Relaxed structures from a DFT study of tetrahydrofuran adsorbed on hydroxylated α-Al2O3(0001), with 15.3 bridging OH per nm²

They can include metastable forms and reference structures, such as a clean host or a free molecule. Learned potentials proposed many of the starting structures, and made any amorphous part.

The free adsorbate (C4H8O), relaxed in r2SCAN+rVV10:
13
C4H8O
C 1.006 -0.183 0.326
C -0.212 -1.048 0.007
C -1.34 -0.028 0.101
O -0.779 1.229 -0.296
C 0.644 1.111 -0.389
H 1.079 -0.013 1.403
H 1.948 -0.609 -0.021
H -0.137 -1.442 -1.009
H -0.344 -1.886 0.691
H -1.712 0.057 1.129
H -2.184 -0.255 -0.554
H 1.093 2 0.059
H 0.937 1.07 -1.447

A slab (Al49C4H29O85), relaxed in r2SCAN+rVV10 with the first 35 atoms held:
167
Lattice="12.5758 0 0 -6.2879 10.891 0 0 0 28" pbc="T T F"
Al 0.001 0 5
Al 8.085 1.556 5
Al 3.594 3.112 5
Al -0.897 4.668 5
Al 7.187 6.224 5
Al 2.696 7.78 5
Al -1.796 9.335 5
O 11.002 0.59 5.137
O 1.299 1.069 5.137
O 3.871 1.453 5.137
O 6.511 2.146 5.137
O 9.383 2.625 5.137
O -0.621 3.009 5.137
O 2.019 3.702 5.137
O 4.892 4.181 5.137
O 7.464 4.565 5.137
O -2.472 5.258 5.137
O 0.401 5.737 5.137
O 2.972 6.121 5.137
O 5.612 6.814 5.137
O -4.091 7.293 5.137
O -1.519 7.677 5.137
O 1.121 8.369 5.137
O 3.994 8.848 5.137
O 6.565 9.233 5.137
O -3.37 9.925 5.137
O -0.498 10.404 5.137
O 2.074 10.789 5.137
Al 5.391 1.038 6.002
Al 0.899 2.594 6.002
Al 8.984 4.149 6.002
Al 4.492 5.705 6.002
Al 0.001 7.261 6.002
Al -4.49 8.817 6.002
Al 3.594 10.373 6.002
Al 2.696 0.519 6.28
Al 10.779 2.075 6.281
Al 6.289 3.631 6.281
Al 1.797 5.187 6.281
Al -2.694 6.743 6.281
Al 5.39 8.299 6.281
Al 0.899 9.855 6.281
O 4.274 0.066 7.279
O 6.789 0.56 7.277
O 9.597 0.933 7.28
O -0.216 1.622 7.281
O 2.297 2.115 7.278
O 5.106 2.489 7.278
O 7.869 3.177 7.281
O 10.382 3.67 7.279
O 0.615 4.045 7.28
O 3.377 4.733 7.281
O 5.891 5.227 7.278
O 8.7 5.601 7.279
O -1.114 6.288 7.28
O 1.4 6.782 7.278
O 4.208 7.156 7.279
O 6.97 7.845 7.281
O -3.092 8.339 7.278
O -0.283 8.711 7.277
O 2.479 9.4 7.28
O 4.992 9.895 7.278
O -4.775 10.268 7.279
Al 3.595 3.11 8.15
Al -1.794 9.335 8.15
Al 8.085 1.554 8.155
Al -0.897 4.666 8.151
Al 7.189 6.222 8.15
Al 2.696 7.778 8.15
Al -6.288 10.89 8.15
Al 5.389 1.038 8.611
Al 0.895 2.594 8.611
Al 8.981 4.147 8.612
Al 4.491 5.706 8.611
Al -0.002 7.263 8.61
Al -4.493 8.819 8.61
Al 3.588 10.374 8.613
O 8.356 0.119 9.465
O 11.186 0.478 9.469
O 1.113 0.965 9.467
O 3.869 1.677 9.463
O 6.695 2.036 9.464
O 9.196 2.519 9.47
O -0.622 3.233 9.466
O 2.203 3.59 9.469
O 4.706 4.076 9.466
O 7.463 4.789 9.464
O -2.288 5.145 9.469
O 0.214 5.634 9.468
O 2.973 6.344 9.464
O 5.797 6.701 9.468
O 8.298 7.189 9.466
O -1.523 7.897 9.46
O 1.306 8.254 9.468
O 3.81 8.743 9.464
O 6.565 9.457 9.464
O -3.188 9.812 9.47
O -0.689 10.297 9.455
Al 2.697 0.516 10.384
Al 10.778 2.074 10.389
Al 6.291 3.627 10.385
Al 1.799 5.186 10.383
Al -2.696 6.742 10.381
Al 5.393 8.298 10.384
Al 0.893 9.849 10.395
Al 12.554 0.022 10.721
Al 8.058 1.566 10.732
Al 3.572 3.132 10.721
Al -0.919 4.689 10.723
Al 7.164 6.243 10.721
Al 2.677 7.803 10.72
Al -1.811 9.353 10.719
O 6.916 0.444 11.585
H 4.835 0.596 11.63
O 9.606 1.097 11.566
O -0.421 1.542 11.63
O 2.449 1.998 11.613
H 0.331 2.158 11.649
O 5.112 2.658 11.569
O 7.661 3.094 11.631
O -2.043 3.558 11.613
O 0.623 4.214 11.57
O 3.174 4.654 11.629
O 6.043 5.109 11.612
H 3.931 5.264 11.645
O 8.707 5.769 11.569
O -1.316 6.216 11.628
O 1.563 6.665 11.622
H -0.571 6.843 11.624
O 4.218 7.322 11.567
O 6.766 7.764 11.63
O -2.937 8.223 11.617
O -0.278 8.88 11.565
O 2.275 9.319 11.624
O 5.147 9.777 11.613
H 3.012 9.952 11.65
O -4.768 10.436 11.572
O -2.214 10.879 11.626
H 8.418 3.704 11.651
H 7.52 8.379 11.652
H 2.862 1.71 12.43
H -1.648 3.264 12.437
H 6.449 4.817 12.431
H 2.002 6.347 12.416
H -2.5 7.917 12.417
H 5.558 9.486 12.43
H 7.129 0.18 12.485
H 9.764 1.329 12.48
H 5.279 2.923 12.473
H 0.788 4.484 12.473
H 8.867 6.047 12.47
H 4.395 7.589 12.468
H -0.095 9.203 12.46
H -4.617 10.725 12.471
H 0.044 7.117 13.787
H 1.896 8.649 14.012
H -1.771 10.057 13.984
O 0.249 9.827 14.144
H -2.064 7.764 14.633
C 1.056 8.778 14.694
C -1.058 9.717 14.737
C 0.114 7.588 14.769
C -1.228 8.24 15.148
H 0.436 6.839 15.494
H -1.109 10.38 15.608
H 1.415 9.076 15.689
H -1.42 8.16 16.219

A slab (Al49C4H29O85), relaxed in r2SCAN+rVV10 with the first 35 atoms held:
167
Lattice="12.5758 0 0 -6.2879 10.891 0 0 0 28" pbc="T T F"
Al 0.001 0 5
Al 8.085 1.556 5
Al 3.594 3.112 5
Al -0.897 4.668 5
Al 7.187 6.224 5
Al 2.696 7.78 5
Al -1.796 9.335 5
O 11.002 0.59 5.137
O 1.299 1.069 5.137
O 3.871 1.453 5.137
O 6.511 2.146 5.137
O 9.383 2.625 5.137
O -0.621 3.009 5.137
O 2.019 3.702 5.137
O 4.892 4.181 5.137
O 7.464 4.565 5.137
O -2.472 5.258 5.137
O 0.401 5.737 5.137
O 2.972 6.121 5.137
O 5.612 6.814 5.137
O -4.091 7.293 5.137
O -1.519 7.677 5.137
O 1.121 8.369 5.137
O 3.994 8.848 5.137
O 6.565 9.233 5.137
O -3.37 9.925 5.137
O -0.498 10.404 5.137
O 2.074 10.789 5.137
Al 5.391 1.038 6.002
Al 0.899 2.594 6.002
Al 8.984 4.149 6.002
Al 4.492 5.705 6.002
Al 0.001 7.261 6.002
Al -4.49 8.817 6.002
Al 3.594 10.373 6.002
Al 2.696 0.519 6.28
Al 10.78 2.075 6.281
Al 6.289 3.631 6.281
Al 1.797 5.187 6.281
Al -2.694 6.743 6.28
Al 5.39 8.298 6.282
Al 0.899 9.854 6.281
O 4.276 0.065 7.281
O 6.789 0.559 7.278
O 9.599 0.933 7.279
O -0.216 1.62 7.281
O 2.298 2.114 7.278
O 5.107 2.489 7.279
O 7.869 3.177 7.281
O 10.382 3.671 7.278
O 0.615 4.043 7.277
O 3.377 4.733 7.281
O 5.891 5.227 7.278
O 8.699 5.601 7.279
O -1.116 6.289 7.279
O 1.399 6.783 7.277
O 4.207 7.156 7.281
O 6.97 7.845 7.281
O -3.093 8.339 7.279
O -0.284 8.713 7.278
O 2.48 9.401 7.281
O 4.992 9.894 7.279
O -4.774 10.268 7.28
Al -0.896 4.668 8.15
Al 8.087 1.554 8.15
Al 3.595 3.11 8.15
Al 7.187 6.222 8.15
Al 2.695 7.778 8.155
Al -1.794 9.333 8.15
Al -6.287 10.889 8.151
Al 5.389 1.038 8.61
Al 0.897 2.595 8.611
Al 8.981 4.151 8.61
Al 4.486 5.707 8.613
Al -0.001 7.261 8.611
Al -4.494 8.818 8.612
Al 3.591 10.371 8.613
O 8.361 0.121 9.464
O 11.186 0.478 9.47
O 1.113 0.966 9.468
O 3.872 1.676 9.463
O 6.696 2.034 9.468
O 9.196 2.521 9.466
O -0.625 3.229 9.46
O 2.205 3.586 9.468
O 4.708 4.076 9.464
O 7.463 4.789 9.464
O -2.29 5.144 9.47
O 0.21 5.629 9.456
O 2.967 6.342 9.466
O 5.796 6.701 9.469
O 8.299 7.189 9.467
O -1.521 7.9 9.463
O 1.305 8.26 9.464
O 3.806 8.743 9.47
O 6.564 9.457 9.466
O -3.187 9.813 9.469
O -0.684 10.3 9.466
Al 2.698 0.519 10.382
Al 10.778 2.074 10.381
Al 6.292 3.631 10.384
Al 1.791 5.181 10.396
Al -2.692 6.739 10.385
Al 5.388 8.298 10.39
Al 0.902 9.85 10.385
Al 12.555 0.022 10.723
Al 8.062 1.575 10.721
Al 3.575 3.136 10.719
Al -0.913 4.685 10.719
Al 7.164 6.245 10.721
Al 2.668 7.789 10.732
Al -1.818 9.355 10.721
O 6.941 0.442 11.612
H 4.831 0.595 11.644
O 9.605 1.102 11.569
O -0.418 1.549 11.629
O 2.464 1.996 11.623
H 0.325 2.177 11.627
O 5.117 2.654 11.567
O 7.664 3.097 11.63
O -2.039 3.555 11.617
O 0.62 4.213 11.567
O 3.174 4.652 11.623
O 6.045 5.11 11.613
H 3.911 5.285 11.648
O 8.706 5.769 11.572
O -1.316 6.211 11.627
O 1.525 6.668 11.584
H -0.556 6.819 11.632
O 4.216 7.32 11.566
O 6.765 7.766 11.63
O -2.94 8.221 11.613
H 7.517 8.382 11.649
O -0.278 8.882 11.569
O 2.271 9.318 11.631
O 5.143 9.782 11.614
O -4.766 10.438 11.57
O -2.215 10.877 11.629
H 8.418 3.711 11.652
H 3.028 9.927 11.651
H 7.347 0.149 12.431
H 2.909 1.677 12.412
H -1.605 3.249 12.417
H 6.456 4.819 12.43
H -2.527 7.933 12.43
H 5.539 9.488 12.437
H 9.764 1.379 12.471
H 5.294 2.921 12.468
H 0.8 4.537 12.461
H 8.858 6.058 12.472
H 1.731 6.408 12.487
H 4.374 7.555 12.48
H -0.11 9.146 12.473
H -4.602 10.709 12.473
H 1.058 2.449 13.774
H 2.833 4.061 14.022
H -0.894 5.323 14.001
O 1.133 5.164 14.151
H -1.083 2.999 14.584
C 1.984 4.149 14.7
C -0.166 4.994 14.745
C 1.096 2.916 14.76
C -0.28 3.503 15.125
H 1.445 2.179 15.485
H -0.24 5.636 15.63
H 2.322 4.456 15.699
H -0.49 3.395 16.19

A slab (Al49C4H29O85), relaxed in r2SCAN+rVV10 with the first 35 atoms held:
167
Lattice="12.5758 0 0 -6.2879 10.891 0 0 0 28" pbc="T T F"
Al 0.001 0 5
Al 8.085 1.556 5
Al 3.594 3.112 5
Al -0.897 4.668 5
Al 7.187 6.224 5
Al 2.696 7.78 5
Al -1.796 9.335 5
O 11.002 0.59 5.137
O 1.299 1.069 5.137
O 3.871 1.453 5.137
O 6.511 2.146 5.137
O 9.383 2.625 5.137
O -0.621 3.009 5.137
O 2.019 3.702 5.137
O 4.892 4.181 5.137
O 7.464 4.565 5.137
O -2.472 5.258 5.137
O 0.401 5.737 5.137
O 2.972 6.121 5.137
O 5.612 6.814 5.137
O -4.091 7.293 5.137
O -1.519 7.677 5.137
O 1.121 8.369 5.137
O 3.994 8.848 5.137
O 6.565 9.233 5.137
O -3.37 9.925 5.137
O -0.498 10.404 5.137
O 2.074 10.789 5.137
Al 5.391 1.038 6.002
Al 0.899 2.594 6.002
Al 8.984 4.149 6.002
Al 4.492 5.705 6.002
Al 0.001 7.261 6.002
Al -4.49 8.817 6.002
Al 3.594 10.373 6.002
Al 2.696 0.52 6.281
Al 10.78 2.075 6.28
Al 6.288 3.631 6.282
Al 1.798 5.186 6.281
Al -2.694 6.743 6.28
Al 5.391 8.299 6.281
Al 0.899 9.854 6.281
O 4.275 0.066 7.281
O 6.789 0.559 7.278
O 9.597 0.933 7.279
O -0.218 1.622 7.278
O 2.297 2.116 7.277
O 5.106 2.489 7.28
O 7.868 3.178 7.281
O 10.381 3.671 7.279
O 0.614 4.045 7.278
O 3.378 4.733 7.281
O 5.891 5.226 7.279
O 8.7 5.601 7.28
O -1.114 6.289 7.281
O 1.399 6.782 7.279
O 4.209 7.156 7.279
O 6.97 7.844 7.281
O -3.092 8.337 7.278
O -0.283 8.712 7.279
O 2.479 9.401 7.281
O 4.992 9.895 7.278
O -4.775 10.267 7.277
Al 0.002 0 8.149
Al -1.795 9.334 8.15
Al 8.085 1.555 8.15
Al 3.593 3.111 8.155
Al -0.896 4.666 8.15
Al 7.187 6.222 8.151
Al 2.697 7.778 8.15
Al 5.384 1.039 8.613
Al 0.897 2.594 8.611
Al 8.98 4.15 8.611
Al 4.489 5.704 8.613
Al -0.001 7.261 8.611
Al -4.494 8.819 8.611
Al 3.592 10.374 8.611
O 8.362 0.122 9.464
O 11.184 0.477 9.469
O 1.108 0.962 9.455
O 3.865 1.676 9.465
O 6.694 2.034 9.469
O 9.197 2.522 9.467
O -0.623 3.233 9.463
O 2.203 3.592 9.464
O 4.704 4.076 9.47
O 7.462 4.789 9.466
O -2.289 5.146 9.469
O 0.214 5.632 9.466
O 2.971 6.344 9.465
O 5.796 6.701 9.47
O 8.299 7.19 9.468
O -1.519 7.899 9.464
O 1.305 8.257 9.469
O 3.806 8.744 9.466
O 6.561 9.453 9.461
O -3.185 9.809 9.467
O -0.682 10.299 9.463
Al 2.69 0.514 10.394
Al 10.782 2.072 10.384
Al 6.286 3.63 10.389
Al 1.8 5.183 10.385
Al -2.693 6.742 10.382
Al 5.389 8.298 10.383
Al 0.901 9.854 10.384
Al 12.563 0.017 10.719
Al 8.062 1.578 10.72
Al 3.566 3.122 10.732
Al -0.92 4.688 10.721
Al 7.165 6.245 10.723
Al 2.673 7.799 10.722
Al -1.816 9.358 10.719
O 6.943 0.442 11.613
H 4.809 0.617 11.649
O 9.603 1.103 11.574
O -0.418 1.543 11.627
O 2.423 2.001 11.585
H 0.343 2.151 11.632
O 5.114 2.653 11.566
O 7.663 3.099 11.63
O -2.041 3.554 11.614
H 8.415 3.714 11.649
O 0.62 4.214 11.569
O 3.169 4.65 11.631
O 6.041 5.114 11.614
O 8.707 5.77 11.569
O -1.318 6.21 11.63
O 1.551 6.666 11.612
H -0.56 6.819 11.645
O 4.216 7.325 11.569
O 6.768 7.771 11.63
O -2.929 8.22 11.625
H 7.515 8.395 11.639
O -0.274 8.879 11.569
O 2.274 9.321 11.63
O 5.138 9.782 11.607
H 3.029 9.934 11.649
O -4.768 10.437 11.566
O -2.217 10.876 11.619
H 3.926 5.26 11.651
H 7.355 0.151 12.43
H -1.626 3.265 12.43
H 6.439 4.818 12.436
H 1.956 6.373 12.432
H -2.484 7.894 12.412
H 5.535 9.493 12.432
H 9.751 1.4 12.471
H 2.63 1.739 12.487
H 5.272 2.886 12.479
H 0.789 4.476 12.473
H 8.871 6.043 12.471
H 4.38 7.59 12.473
H -0.103 9.154 12.469
H -4.576 10.758 12.46
H -2.815 9.953 13.828
H 0.002 0.542 13.91
H 6.894 9.04 13.926
O 2.027 0.468 14.17
C 0.708 0.18 14.662
C -3.336 10.372 14.691
C 6.992 9.568 14.88
H -3.82 8.326 15.298
H -2.612 10.878 15.335
C -4.18 9.344 15.449
H 6.198 9.236 15.55
H 0.541 0.717 15.605
H -4.172 9.551 16.521

A slab (Al49C4H29O85), relaxed in r2SCAN+rVV10 with the first 35 atoms held:
167
Lattice="12.5758 0 0 -6.2879 10.891 0 0 0 28" pbc="T T F"
Al 0.001 0 5
Al 8.085 1.556 5
Al 3.594 3.112 5
Al -0.897 4.668 5
Al 7.187 6.224 5
Al 2.696 7.78 5
Al -1.796 9.335 5
O 11.002 0.59 5.137
O 1.299 1.069 5.137
O 3.871 1.453 5.137
O 6.511 2.146 5.137
O 9.383 2.625 5.137
O -0.621 3.009 5.137
O 2.019 3.702 5.137
O 4.892 4.181 5.137
O 7.464 4.565 5.137
O -2.472 5.258 5.137
O 0.401 5.737 5.137
O 2.972 6.121 5.137
O 5.612 6.814 5.137
O -4.091 7.293 5.137
O -1.519 7.677 5.137
O 1.121 8.369 5.137
O 3.994 8.848 5.137
O 6.565 9.233 5.137
O -3.37 9.925 5.137
O -0.498 10.404 5.137
O 2.074 10.789 5.137
Al 5.391 1.038 6.002
Al 0.899 2.594 6.002
Al 8.984 4.149 6.002
Al 4.492 5.705 6.002
Al 0.001 7.261 6.002
Al -4.49 8.817 6.002
Al 3.594 10.373 6.002
Al 2.696 0.519 6.281
Al 10.78 2.075 6.281
Al 6.289 3.631 6.281
Al 1.797 5.187 6.281
Al -2.694 6.743 6.281
Al 5.39 8.299 6.281
Al 0.898 9.854 6.281
O 4.274 0.066 7.28
O 6.789 0.56 7.278
O 9.598 0.933 7.279
O -0.216 1.621 7.281
O 2.298 2.115 7.279
O 5.106 2.49 7.278
O 7.869 3.177 7.281
O 10.382 3.67 7.279
O 0.615 4.044 7.279
O 3.377 4.733 7.281
O 5.891 5.227 7.279
O 8.7 5.6 7.28
O -1.115 6.288 7.281
O 1.399 6.782 7.277
O 4.208 7.156 7.279
O 6.97 7.845 7.281
O -3.092 8.339 7.279
O -0.284 8.711 7.277
O 2.479 9.4 7.279
O 4.992 9.895 7.278
O -4.775 10.268 7.279
Al 3.596 3.111 8.149
Al 8.086 1.554 8.153
Al -0.897 4.667 8.152
Al 7.189 6.222 8.151
Al 2.695 7.778 8.15
Al -1.795 9.335 8.153
Al -6.287 10.889 8.151
Al 5.389 1.036 8.611
Al 0.896 2.595 8.611
Al 8.981 4.149 8.612
Al 4.489 5.707 8.611
Al -0.003 7.262 8.612
Al -4.492 8.818 8.612
Al 3.589 10.373 8.611
O 8.359 0.12 9.46
O 11.186 0.477 9.47
O 1.112 0.965 9.467
O 3.872 1.678 9.466
O 6.692 2.039 9.466
O 9.196 2.52 9.469
O -0.623 3.232 9.465
O 2.203 3.591 9.468
O 4.706 4.078 9.467
O 7.463 4.788 9.466
O -2.289 5.144 9.47
O 0.213 5.631 9.466
O 2.971 6.344 9.463
O 5.797 6.7 9.47
O 8.298 7.188 9.467
O -1.522 7.897 9.464
O 1.305 8.256 9.465
O 3.81 8.743 9.464
O 6.565 9.456 9.465
O -3.188 9.812 9.471
O -0.69 10.293 9.456
Al 2.697 0.516 10.384
Al 10.78 2.073 10.386
Al 6.29 3.627 10.385
Al 1.797 5.188 10.387
Al -2.693 6.742 10.388
Al 5.391 8.297 10.384
Al 0.892 9.85 10.391
Al 12.555 0.02 10.722
Al 8.06 1.564 10.726
Al 3.569 3.134 10.718
Al -0.921 4.689 10.723
Al 7.166 6.244 10.721
Al 2.673 7.803 10.72
Al -1.812 9.353 10.727
O 6.911 0.446 11.562
H 4.837 0.599 11.614
O 9.606 1.093 11.567
O -0.422 1.541 11.631
O 2.446 2 11.61
H 0.331 2.156 11.65
O 5.105 2.669 11.589
O 7.666 3.092 11.633
O -2.044 3.553 11.614
H 8.423 3.702 11.648
O 0.62 4.212 11.57
O 3.17 4.654 11.63
O 6.049 5.108 11.619
H 3.917 5.276 11.647
O 8.706 5.767 11.571
O -1.321 6.21 11.629
O 1.549 6.669 11.607
O 4.215 7.321 11.566
O 6.766 7.765 11.63
O -2.941 8.223 11.616
H 7.521 8.377 11.65
O -0.277 8.887 11.578
O 2.276 9.323 11.619
O 5.148 9.776 11.617
H 3.016 9.953 11.632
O -4.767 10.436 11.571
O -2.214 10.885 11.625
H -0.572 6.832 11.654
H 2.857 1.71 12.427
H -1.636 3.262 12.433
H 6.475 4.821 12.43
H 1.938 6.39 12.438
H -2.528 7.939 12.435
H 5.568 9.477 12.428
H 7.099 0.131 12.455
H 9.772 1.35 12.473
H 5.222 3.028 12.468
H 0.786 4.482 12.472
H 8.874 6.043 12.471
H 4.384 7.587 12.47
H -0.095 9.154 12.485
H -4.606 10.709 12.473
H 7.028 2.06 13.807
H 5.113 0.574 13.985
H 2.454 9.926 14.09
O 0.447 10.245 14.148
C 5.94 0.42 14.68
H 9.086 1.333 14.702
C 6.911 1.586 14.785
C 1.724 10.308 14.804
C 8.223 0.892 15.203
H 6.589 2.341 15.503
H 5.546 0.129 15.664
H 1.704 9.658 15.686
H 8.393 0.978 16.277

A slab (Al49C4H29O85), relaxed in r2SCAN+rVV10 with the first 35 atoms held:
167
Lattice="12.5758 0 0 -6.2879 10.891 0 0 0 28" pbc="T T F"
Al 0.001 0 5
Al 8.085 1.556 5
Al 3.594 3.112 5
Al -0.897 4.668 5
Al 7.187 6.224 5
Al 2.696 7.78 5
Al -1.796 9.335 5
O 11.002 0.59 5.137
O 1.299 1.069 5.137
O 3.871 1.453 5.137
O 6.511 2.146 5.137
O 9.383 2.625 5.137
O -0.621 3.009 5.137
O 2.019 3.702 5.137
O 4.892 4.181 5.137
O 7.464 4.565 5.137
O -2.472 5.258 5.137
O 0.401 5.737 5.137
O 2.972 6.121 5.137
O 5.612 6.814 5.137
O -4.091 7.293 5.137
O -1.519 7.677 5.137
O 1.121 8.369 5.137
O 3.994 8.848 5.137
O 6.565 9.233 5.137
O -3.37 9.925 5.137
O -0.498 10.404 5.137
O 2.074 10.789 5.137
Al 5.391 1.038 6.002
Al 0.899 2.594 6.002
Al 8.984 4.149 6.002
Al 4.492 5.705 6.002
Al 0.001 7.261 6.002
Al -4.49 8.817 6.002
Al 3.594 10.373 6.002
Al 2.696 0.519 6.281
Al 10.78 2.075 6.281
Al 6.289 3.631 6.281
Al 1.797 5.187 6.281
Al -2.694 6.743 6.281
Al 5.39 8.299 6.281
Al 0.899 9.854 6.281
O 4.275 0.065 7.281
O 6.788 0.559 7.278
O 9.598 0.933 7.279
O -0.216 1.622 7.28
O 2.298 2.115 7.278
O 5.106 2.489 7.279
O 7.868 3.177 7.28
O 10.382 3.67 7.277
O 0.615 4.045 7.279
O 3.377 4.733 7.281
O 5.89 5.227 7.278
O 8.699 5.6 7.278
O -1.114 6.289 7.28
O 1.4 6.783 7.278
O 4.208 7.156 7.279
O 6.969 7.845 7.282
O -3.092 8.339 7.278
O -0.283 8.712 7.279
O 2.479 9.401 7.28
O 4.992 9.894 7.278
O -4.775 10.268 7.279
Al 0.002 0 8.15
Al 8.086 1.554 8.151
Al 3.595 3.11 8.151
Al -0.897 4.666 8.15
Al 7.187 6.221 8.151
Al 2.696 7.779 8.151
Al -1.795 9.334 8.152
Al 5.387 1.037 8.612
Al 0.896 2.595 8.611
Al 8.981 4.15 8.611
Al 4.489 5.706 8.612
Al -0.002 7.262 8.612
Al -4.494 8.817 8.611
Al 3.591 10.374 8.612
O 8.359 0.12 9.464
O 11.186 0.479 9.466
O 1.113 0.966 9.466
O 3.869 1.677 9.463
O 6.694 2.033 9.467
O 9.196 2.521 9.466
O -0.622 3.232 9.464
O 2.203 3.59 9.469
O 4.705 4.077 9.467
O 7.459 4.787 9.461
O -2.286 5.145 9.463
O 0.215 5.632 9.466
O 2.971 6.345 9.466
O 5.794 6.7 9.472
O 8.299 7.186 9.464
O -1.522 7.9 9.463
O 1.305 8.258 9.467
O 3.808 8.744 9.466
O 6.564 9.457 9.465
O -3.189 9.813 9.469
O -0.686 10.299 9.467
Al 2.697 0.518 10.385
Al 10.78 2.074 10.387
Al 6.289 3.629 10.385
Al 1.798 5.186 10.389
Al -2.692 6.74 10.385
Al 5.391 8.297 10.389
Al 0.897 9.852 10.389
Al 12.554 0.022 10.72
Al 8.061 1.575 10.722
Al 3.571 3.134 10.723
Al -0.919 4.688 10.721
Al 7.167 6.241 10.722
Al 2.672 7.8 10.72
Al -1.821 9.354 10.725
O 6.935 0.443 11.609
H 4.823 0.597 11.65
O 9.603 1.1 11.569
O -0.423 1.541 11.629
O 2.449 1.999 11.613
O 5.113 2.658 11.568
O 7.662 3.098 11.627
O -2.044 3.555 11.61
H 8.418 3.71 11.639
O 0.621 4.211 11.569
O 3.17 4.654 11.63
O 6.046 5.111 11.619
O 8.712 5.755 11.551
O -1.324 6.207 11.627
O 1.547 6.668 11.609
O 4.212 7.329 11.579
O 6.771 7.767 11.62
O -2.949 8.221 11.608
H 7.528 8.377 11.632
O -0.279 8.877 11.567
O 2.272 9.321 11.628
O 5.135 9.781 11.603
H 3.023 9.939 11.645
O -4.77 10.441 11.575
O -2.22 10.877 11.628
H 0.328 2.158 11.651
H 3.922 5.27 11.658
H -0.573 6.825 11.655
H 7.323 0.159 12.44
H 2.857 1.715 12.435
H -1.647 3.27 12.436
H 6.458 4.808 12.432
H 1.939 6.386 12.439
H -2.574 7.947 12.448
H 5.507 9.52 12.448
H 9.767 1.363 12.473
H 5.278 2.918 12.474
H 0.787 4.47 12.474
H 8.92 5.951 12.464
H 4.344 7.638 12.475
H -0.114 9.121 12.477
H -4.611 10.751 12.466
H 6.986 9.228 13.789
H 6.016 7.033 14.037
H 8.403 7.002 14.03
C 6.668 8.985 14.806
C 6.498 7.47 14.913
C 7.95 7.041 15.032
H 5.769 9.555 15.048
H 8.099 6.08 15.529
H -4.125 10.082 15.475
H 5.941 7.201 15.815
O -3.975 8.049 15.807
C -4.763 9.247 15.78
H -5.132 9.445 16.793

The free adsorbate (C4H8O), relaxed in r2SCAN+rVV10:
13
C4H8O
C 0.396 -1.037 0.032
C -1.009 -0.412 0.205
C -0.76 1.085 -0.025
O 0.427 1.16 -0.804
C 1.289 0.178 -0.245
H 0.722 -1.588 0.913
H 0.41 -1.723 -0.815
H -1.701 -0.806 -0.539
H -1.434 -0.603 1.19
H -0.606 1.604 0.933
H -1.552 1.592 -0.575
H 1.728 0.558 0.689
H 2.09 -0.009 -0.959
